Relaxed structures: P-4m2 InGaP2(001) [zincblende (100)] on I-4 Cu2ZnSnS4(001)

4 cells of InGaP2(001) on 2 of Cu2ZnSnS4(001), with [010] along [110]; the film is strained by −4.2% and −4.2% in the plane and +4.2% along its normal. The learned potential PET-MAD placed the film on the substrate, for up to three pairs of terminations. DFT then relaxed up to 6 Å on each side of the interface, with the rest of the substrate held and the rest of the film rigid, and the same atoms of each slab alone.

The interface (20 Cu, 16 Ga, 16 In, 32 P, 40 S, 10 Sn and 10 Zn atoms), relaxed in r2SCAN+rVV10:
144
Lattice="5.3958 5.3958 0 -5.3958 5.3958 0 0 0 64.8" pbc="T T F"
Sn -2.011 4.812 6.769
Cu -0.123 2.827 7.688
S 1.45 4.235 7.887
S 3.944 6.588 7.888
S -4.053 4.078 7.988
S -1.204 6.821 7.97
Zn 2.673 2.724 9.059
Zn 2.616 7.963 9.143
Cu 0.039 0.102 9.159
Cu -0.026 5.345 9.221
S 4.023 4.155 10.504
S -1.45 4.073 10.574
S 1.371 6.588 10.594
S -3.949 6.685 10.559
Sn 0.007 2.693 11.901
Cu -2.689 5.389 11.943
Cu 2.738 5.356 11.937
Sn -0.009 8.102 11.884
S -3.968 4.091 13.335
S 1.427 4.091 13.335
S -1.427 6.701 13.335
S 3.968 6.701 13.335
Zn 0 0 14.635
Cu -2.698 2.698 14.635
Cu 2.698 2.698 14.635
Zn 0 5.396 14.635
S 1.305 1.427 15.935
S -1.305 3.968 15.935
S 1.305 6.823 15.935
S -1.305 9.364 15.935
Cu 0 2.698 17.327
Sn -2.698 5.396 17.327
Sn 2.698 5.396 17.327
Cu 0 8.094 17.327
S -1.27 1.393 18.719
S 1.27 4.003 18.719
S -1.27 6.789 18.719
S 1.27 9.399 18.719
Cu 0 0 20.019
Zn -2.698 2.698 20.019
Zn 2.698 2.698 20.019
Cu 0 5.396 20.019
S -1.393 4.125 21.319
S 4.003 4.125 21.319
S -4.003 6.666 21.319
S 1.393 6.666 21.319
Sn 0 2.698 22.711
Cu -2.698 5.396 22.711
Cu 2.698 5.396 22.711
Sn 0 8.094 22.711
S -3.968 4.091 24.104
S 1.427 4.091 24.104
S -1.427 6.701 24.104
S 3.968 6.701 24.104
Zn 0 0 25.404
Cu -2.698 2.698 25.404
Cu 2.698 2.698 25.404
Zn 0 5.396 25.404
S 1.305 1.427 26.703
S -1.305 3.968 26.703
S 1.305 6.823 26.703
S -1.305 9.364 26.703
Cu -0.002 2.695 28.082
Sn -2.7 5.394 28.091
Sn 2.696 5.394 28.097
Cu -0.002 8.092 28.101
S -1.272 1.41 29.476
S 1.263 3.986 29.474
S -1.273 6.774 29.493
S 1.264 9.413 29.493
Zn 2.745 2.753 30.78
Cu 0.036 5.406 30.779
Cu 5.349 5.383 30.78
Zn 2.64 8.038 30.78
S 1.303 1.337 32.074
S -1.319 4.063 32.074
S 1.229 6.822 32.096
S -1.242 9.366 32.097
In 2.69 5.395 33.447
Cu -0.007 8.091 33.552
Sn -0.01 2.699 33.659
In -2.708 5.397 33.795
P -1.2 6.905 35.009
P 1.179 9.284 35.009
P 1.372 4.093 35.156
P 4.003 6.701 35.156
Ga -0.091 5.472 36.459
Ga -2.636 8.022 36.451
Ga 2.615 8.168 36.452
Ga 0.07 10.718 36.459
P 1.342 1.351 37.812
P -1.364 4.048 37.813
P 4.03 4.054 37.816
P 1.344 6.741 37.816
In -0.011 2.7 39.432
In -2.709 5.397 39.432
In 2.687 5.398 39.432
In -0.011 8.095 39.432
P 1.341 4.046 41.044
P -1.357 6.744 41.044
P 4.038 6.744 41.044
P 1.341 9.442 41.044
Ga 2.69 2.695 42.406
Ga -0.008 5.393 42.406
Ga 5.388 5.393 42.406
Ga 2.69 8.091 42.406
P 1.337 1.35 43.765
P -1.361 4.048 43.765
P 4.035 4.048 43.765
P 1.337 6.746 43.765
In -0.011 2.7 45.379
In -2.709 5.397 45.379
In 2.687 5.398 45.379
In -0.011 8.095 45.379
P 1.341 4.046 46.992
P -1.357 6.744 46.992
P 4.038 6.744 46.992
P 1.341 9.442 46.992
Ga 2.69 2.695 48.353
Ga -0.008 5.393 48.353
Ga 5.388 5.393 48.353
Ga 2.69 8.091 48.353
P 1.337 1.35 49.713
P -1.361 4.048 49.713
P 4.035 4.048 49.713
P 1.337 6.746 49.713
In -0.011 2.7 51.327
In -2.709 5.397 51.327
In 2.687 5.398 51.327
In -0.011 8.095 51.327
P -1.312 1.396 52.948
P 1.292 4 52.945
P -1.312 6.792 52.948
P 1.292 9.396 52.945
Ga 0.006 0.014 54.332
Ga -2.693 2.716 54.328
Ga 2.702 2.716 54.328
Ga 0.006 5.409 54.332
P -1.898 4.605 55.625
P 3.498 4.605 55.625
P -3.499 6.205 55.62
P 1.897 6.205 55.62
In -3.044 5.071 58.056
In 2.352 5.071 58.056

The strained slab of P-4m2 InGaP2(001) [zincblende (100)] alone (16 Ga, 16 In and 32 P atoms), relaxed in r2SCAN+rVV10:
64
Lattice="5.3958 5.3958 0 -5.3958 5.3958 0 0 0 38.4" pbc="T T F"
In -3.02 7.484 6.809
In 4.704 5.069 6.854
P -0.753 1.859 8.72
P 0.848 3.479 8.717
P -0.855 7.356 8.72
P 0.763 8.958 8.719
Ga -2.696 2.705 10
Ga -0.009 5.414 9.999
Ga 0.001 0.012 10.137
Ga 2.694 2.714 10.133
P -1.4 4.103 11.398
P 1.387 6.711 11.398
P 3.995 4.106 11.479
P -4.004 6.712 11.479
In -0.019 2.697 13.06
In -2.717 5.395 13.06
In 2.679 5.395 13.06
In -0.019 8.093 13.06
P 1.333 4.043 14.673
P -1.365 6.741 14.673
P 4.031 6.741 14.673
P 1.333 9.439 14.673
Ga 2.682 2.692 16.034
Ga -0.016 5.39 16.034
Ga 5.38 5.39 16.034
Ga 2.682 8.088 16.034
P 1.329 1.348 17.394
P -1.369 4.046 17.394
P 4.027 4.046 17.394
P 1.329 6.744 17.394
In -0.019 2.697 19.008
In -2.717 5.395 19.008
In 2.679 5.395 19.008
In -0.019 8.093 19.008
P 1.333 4.043 20.62
P -1.365 6.741 20.62
P 4.031 6.741 20.62
P 1.333 9.439 20.62
Ga 2.682 2.692 21.981
Ga -0.016 5.39 21.981
Ga 5.38 5.39 21.981
Ga 2.682 8.088 21.981
P 1.329 1.348 23.341
P -1.369 4.046 23.341
P 4.027 4.046 23.341
P 1.329 6.744 23.341
In -0.019 2.697 24.955
In -2.717 5.395 24.955
In 2.679 5.395 24.955
In -0.019 8.093 24.955
P -1.319 1.393 26.576
P 1.285 3.997 26.573
P -1.319 6.789 26.576
P 1.284 9.393 26.573
Ga -0.002 0.011 27.96
Ga -2.701 2.714 27.956
Ga 2.695 2.713 27.956
Ga -0.002 5.407 27.96
P -3.506 6.203 29.248
P 1.889 6.203 29.248
P -1.906 4.602 29.253
P 3.49 4.602 29.253
In -3.051 5.068 31.685
In 2.345 5.068 31.685

The interface (20 Cu, 16 Ga, 16 In, 32 P, 40 S, 10 Sn and 10 Zn atoms), relaxed in r2SCAN+rVV10:
144
Lattice="5.3958 5.3958 0 -5.3958 5.3958 0 0 0 64" pbc="T T F"
Sn -2.011 4.812 7.345
Cu -0.123 2.827 8.264
S 1.45 4.235 8.463
S 3.944 6.588 8.464
S -1.204 6.821 8.546
S -4.053 4.078 8.564
Zn 2.673 2.724 9.635
Cu 0.039 0.102 9.735
Zn 2.616 7.963 9.719
Cu -0.026 5.345 9.797
S 4.023 4.155 11.08
S -3.949 6.685 11.135
S -1.45 4.073 11.15
S 1.371 6.588 11.17
Sn 0.007 2.693 12.477
Cu -2.689 5.389 12.519
Cu 2.738 5.356 12.513
Sn -0.009 8.102 12.46
S -3.968 4.091 13.911
S 1.427 4.091 13.911
S -1.427 6.701 13.911
S 3.968 6.701 13.911
Zn 0 0 15.211
Cu -2.698 2.698 15.211
Cu 2.698 2.698 15.211
Zn 0 5.396 15.211
S 1.305 1.427 16.511
S -1.305 3.968 16.511
S 1.305 6.823 16.511
S -1.305 9.364 16.511
Cu 0 2.698 17.903
Sn -2.698 5.396 17.903
Sn 2.698 5.396 17.903
Cu 0 8.094 17.903
S -1.27 1.393 19.295
S 1.27 4.003 19.295
S -1.27 6.789 19.295
S 1.27 9.399 19.295
Cu 0 0 20.595
Zn -2.698 2.698 20.595
Zn 2.698 2.698 20.595
Cu 0 5.396 20.595
S -1.393 4.125 21.895
S 4.003 4.125 21.895
S -4.003 6.666 21.895
S 1.393 6.666 21.895
Sn 0 2.698 23.287
Cu -2.698 5.396 23.287
Cu 2.698 5.396 23.287
Sn 0 8.094 23.287
S -3.968 4.091 24.68
S 1.427 4.091 24.68
S -1.427 6.701 24.68
S 3.968 6.701 24.68
Zn 0 0 25.98
Cu -2.698 2.698 25.98
Cu 2.698 2.698 25.98
Zn 0 5.396 25.98
S 1.305 1.427 27.279
S -1.305 3.968 27.279
S 1.305 6.823 27.279
S -1.305 9.364 27.279
Cu -0.001 2.697 28.645
Sn -2.699 5.395 28.677
Sn 2.697 5.396 28.681
Cu -0.001 8.093 28.667
S -1.258 1.42 30.044
S 1.253 3.979 30.044
S -1.261 6.788 30.068
S 1.255 9.402 30.068
Zn 2.74 2.753 31.353
Cu 0.025 5.396 31.358
Cu 5.364 5.397 31.358
Zn 2.649 8.042 31.353
S -1.396 4.131 32.649
S -4.011 6.668 32.649
S 1.317 6.731 32.667
S -1.324 9.459 32.668
Ga 2.694 5.397 33.9
Cu -0.001 8.095 33.974
Sn -0.006 2.701 34.112
Ga -2.704 5.401 34.292
P -1.259 6.845 35.312
P 1.248 9.352 35.312
P 1.438 4.162 35.468
P 3.944 6.638 35.469
In -2.774 2.776 37.008
In -5.318 5.326 37.018
In -0.093 5.473 37.019
In -2.636 8.023 37.007
P 1.341 1.36 38.63
P -1.352 4.041 38.631
P 4.042 4.047 38.626
P 1.343 6.749 38.627
Ga -0.005 2.7 39.99
Ga -2.703 5.398 39.99
Ga 2.693 5.398 39.99
Ga -0.005 8.096 39.99
P 1.339 4.053 41.35
P -1.359 6.751 41.35
P 4.037 6.751 41.35
P 1.339 9.449 41.35
In 2.689 2.704 42.964
In -0.008 5.402 42.964
In 5.387 5.402 42.964
In 2.69 8.1 42.964
P 1.343 1.353 44.576
P -1.355 4.051 44.576
P 4.041 4.051 44.576
P 1.343 6.749 44.576
Ga -0.005 2.7 45.937
Ga -2.703 5.398 45.937
Ga 2.693 5.398 45.937
Ga -0.005 8.096 45.937
P 1.339 4.053 47.297
P -1.359 6.751 47.297
P 4.037 6.751 47.297
P 1.339 9.449 47.297
In 2.689 2.704 48.911
In -0.008 5.402 48.911
In 5.387 5.402 48.911
In 2.69 8.1 48.911
P 1.343 1.353 50.523
P -1.355 4.051 50.523
P 4.041 4.051 50.523
P 1.343 6.749 50.523
Ga -0.005 2.7 51.885
Ga -2.703 5.398 51.885
Ga 2.693 5.398 51.885
Ga -0.005 8.096 51.885
P -1.356 1.359 53.232
P 1.339 4.051 53.23
P -1.356 6.755 53.232
P 1.339 9.446 53.23
In -0.005 0.008 54.857
In -2.705 2.706 54.858
In 2.691 2.706 54.858
In -0.005 5.404 54.857
P -1.544 4.244 56.553
P 3.852 4.244 56.553
P -3.86 6.561 56.555
P 1.535 6.561 56.555
Ga -0.01 2.699 56.679
Ga -0.01 8.095 56.679

The strained slab of P-4m2 InGaP2(001) [zincblende (100)] alone (16 Ga, 16 In and 32 P atoms), relaxed in r2SCAN+rVV10:
64
Lattice="5.3958 5.3958 0 -5.3958 5.3958 0 0 0 34.56" pbc="T T F"
Ga -2.706 5.402 6.508
Ga 2.69 5.402 6.508
P -1.155 1.556 6.653
P 1.139 3.851 6.653
P -1.155 6.952 6.653
P 1.139 9.246 6.653
In 2.689 2.703 8.352
In -0.009 5.401 8.353
In 5.387 5.4 8.353
In 2.689 8.098 8.352
P 1.344 1.35 9.978
P -1.358 4.051 9.978
P 4.038 4.051 9.978
P 1.344 6.746 9.978
Ga -0.008 2.699 11.337
Ga -2.705 5.397 11.337
Ga 2.69 5.397 11.337
Ga -0.008 8.095 11.337
P 1.337 4.053 12.696
P -1.361 6.75 12.696
P 4.035 6.75 12.696
P 1.337 9.448 12.696
In 2.687 2.704 14.31
In -0.011 5.402 14.31
In 5.385 5.402 14.31
In 2.687 8.1 14.31
P 1.341 1.352 15.923
P -1.357 4.05 15.923
P 4.039 4.05 15.923
P 1.341 6.748 15.923
Ga -0.008 2.699 17.284
Ga -2.705 5.397 17.284
Ga 2.69 5.397 17.284
Ga -0.008 8.095 17.284
P 1.337 4.053 18.644
P -1.361 6.75 18.644
P 4.035 6.75 18.644
P 1.337 9.448 18.644
In 2.687 2.704 20.258
In -0.011 5.402 20.258
In 5.385 5.402 20.258
In 2.687 8.1 20.258
P 1.341 1.352 21.87
P -1.357 4.05 21.87
P 4.039 4.05 21.87
P 1.341 6.748 21.87
Ga -0.008 2.699 23.231
Ga -2.705 5.397 23.231
Ga 2.69 5.397 23.231
Ga -0.008 8.095 23.231
P -1.358 1.358 24.579
P 1.336 4.05 24.577
P -1.358 6.754 24.579
P 1.336 9.446 24.577
In -0.007 0.007 26.203
In 2.689 2.705 26.204
In -0.007 5.403 26.203
In 2.689 8.101 26.204
P -1.546 4.243 27.9
P 3.85 4.243 27.9
P -3.863 6.561 27.901
P 1.533 6.561 27.901
Ga -0.012 2.698 28.026
Ga -0.012 8.094 28.026

The interface (20 Cu, 16 Ga, 16 In, 32 P, 40 S, 10 Sn and 10 Zn atoms), relaxed in r2SCAN+rVV10:
144
Lattice="5.3958 5.3958 0 -5.3958 5.3958 0 0 0 64" pbc="T T F"
Cu 2.668 2.717 7.5
Zn 0.033 10.752 7.673
S -1.291 3.991 8.06
S 1.276 6.786 8.056
S 1.306 1.464 8.456
S -1.312 9.31 8.451
Sn -2.445 5.202 9.648
Sn 2.458 5.595 9.638
Cu -0.228 2.874 9.673
Cu 0.237 7.917 9.67
S -1.304 1.371 11.044
S 1.247 4.002 11.041
S -1.238 6.794 11.047
S 1.303 9.428 11.04
Zn 2.698 2.699 12.321
Cu 5.391 5.397 12.333
Zn -2.701 2.701 12.35
Cu 0.001 5.392 12.364
S -1.393 4.125 13.641
S 4.003 4.125 13.641
S -4.003 6.666 13.641
S 1.393 6.666 13.641
Sn 0 2.698 15.033
Cu -2.698 5.396 15.033
Cu 2.698 5.396 15.033
Sn 0 8.094 15.033
S -3.968 4.091 16.425
S 1.427 4.091 16.425
S -1.427 6.701 16.425
S 3.968 6.701 16.425
Zn 0 0 17.725
Cu -2.698 2.698 17.725
Cu 2.698 2.698 17.725
Zn 0 5.396 17.725
S 1.305 1.427 19.025
S -1.305 3.968 19.025
S 1.305 6.823 19.025
S -1.305 9.364 19.025
Cu 0 2.698 20.417
Sn -2.698 5.396 20.417
Sn 2.698 5.396 20.417
Cu 0 8.094 20.417
S -1.27 1.393 21.81
S 1.27 4.003 21.81
S -1.27 6.789 21.81
S 1.27 9.399 21.81
Cu 0 0 23.11
Zn -2.698 2.698 23.11
Zn 2.698 2.698 23.11
Cu 0 5.396 23.11
S -1.393 4.125 24.41
S 4.003 4.125 24.41
S -4.003 6.666 24.41
S 1.393 6.666 24.41
Sn 0 2.698 25.802
Cu -2.698 5.396 25.802
Cu 2.698 5.396 25.802
Sn 0 8.094 25.802
S -3.968 4.091 27.194
S 1.427 4.091 27.194
S -1.427 6.701 27.194
S 3.968 6.701 27.194
Cu 2.696 2.697 28.482
Zn -0.001 5.395 28.495
Zn 5.395 5.395 28.493
Cu 2.696 8.093 28.512
S 1.311 1.429 29.778
S -1.219 3.886 29.819
S 1.215 6.905 29.819
S -1.315 9.361 29.778
Sn -2.638 5.382 31.094
Sn 2.633 5.407 31.094
Cu 0.07 2.642 31.295
Cu -0.078 8.145 31.295
S 1.443 3.988 32.648
S -4.127 4.163 32.582
S 4.12 6.626 32.583
S -1.452 6.802 32.649
Zn 2.693 8.091 33.65
Cu -0.006 5.394 33.7
Ga 2.982 4.99 34.453
Ga -2.997 5.795 34.452
P -1.488 4.159 35.135
P 1.475 6.628 35.135
P 0.873 1.821 35.268
P -0.886 8.966 35.269
In 2.691 2.696 36.827
In 5.388 5.394 36.811
In -0.007 5.394 36.874
In 2.691 8.092 36.916
P 1.358 4.042 38.477
P -4.072 4.071 38.49
P -1.375 6.743 38.477
P 4.054 6.715 38.49
Ga -0.008 2.694 39.844
Ga -2.706 5.392 39.844
Ga 2.689 5.392 39.844
Ga -0.009 8.09 39.844
P 1.345 1.349 41.204
P -1.353 4.047 41.204
P 4.043 4.047 41.204
P 1.345 6.745 41.204
In 2.692 2.698 42.818
In -0.005 5.396 42.818
In 5.39 5.396 42.818
In 2.692 8.094 42.818
P 1.341 4.045 44.43
P -1.357 6.743 44.43
P 4.039 6.743 44.43
P 1.341 9.441 44.43
Ga -0.008 2.694 45.792
Ga -2.706 5.392 45.792
Ga 2.689 5.392 45.792
Ga -0.009 8.09 45.792
P 1.345 1.349 47.151
P -1.353 4.047 47.151
P 4.043 4.047 47.151
P 1.345 6.745 47.151
In 2.692 2.698 48.765
In -0.005 5.396 48.765
In 5.39 5.396 48.765
In 2.692 8.094 48.765
P 1.341 4.045 50.378
P -1.357 6.743 50.378
P 4.039 6.743 50.378
P 1.341 9.441 50.378
Ga -0.008 2.694 51.739
Ga -2.706 5.392 51.739
Ga 2.689 5.392 51.739
Ga -0.009 8.09 51.739
P 1.342 1.353 53.086
P -1.352 4.045 53.085
P 4.043 4.045 53.085
P 1.342 6.749 53.086
In 2.691 2.7 54.712
In -0.009 5.398 54.711
In 5.387 5.398 54.711
In 2.691 8.096 54.712
P -3.866 4.238 56.407
P 1.53 4.237 56.407
P -1.549 6.555 56.409
P 3.847 6.555 56.409
Ga -0.004 2.693 56.533
Ga -0.004 8.089 56.533
